Relaxed structures from a DFT study of a free-standing (-111) film of 2 cation layers cut from monoclinic (P21/c) Hf0.5Zr0.5O2; Hf and Zr in alternate planes, bare

They can include metastable forms, forms that only their symmetry keeps from distorting, and reference structures, such as a clean host or a free molecule. Many lattices were held, and may come from another functional. Learned potentials proposed many of the starting structures, and made any amorphous part.

A film (4 Hf, 16 O and 4 Zr atoms), relaxed in r2SCAN+rVV10:
24
Lattice="6.7262 0 0 3.2387 6.5365 0 0 0 19.6" pbc="T T F"
O 8.494 4.289 7.001
O 5.533 3.498 7.418
O 0.256 0.141 7.524
Zr 3.522 4.45 7.841
O 3.395 2.332 7.908
Hf 5.38 1.534 8.138
O 7.237 6.471 8.114
Zr 2.057 0.874 8.417
Hf 7.119 4.408 8.435
O 7.293 2.278 8.936
O 5.148 5.375 9.134
O 2.346 4.652 9.493
O 5.091 1.76 10.095
O 2.321 1.066 10.445
O 6.878 4.178 10.666
Hf 5.399 5.576 11.146
Zr 7.042 2.029 11.202
Zr 8.82 4.9 11.465
O 3.495 6.481 11.512
O 4.094 4.072 11.619
Hf 3.905 1.972 11.71
O 7.145 6.333 12.072
O 1.956 2.928 12.19
O 5.662 2.112 12.599
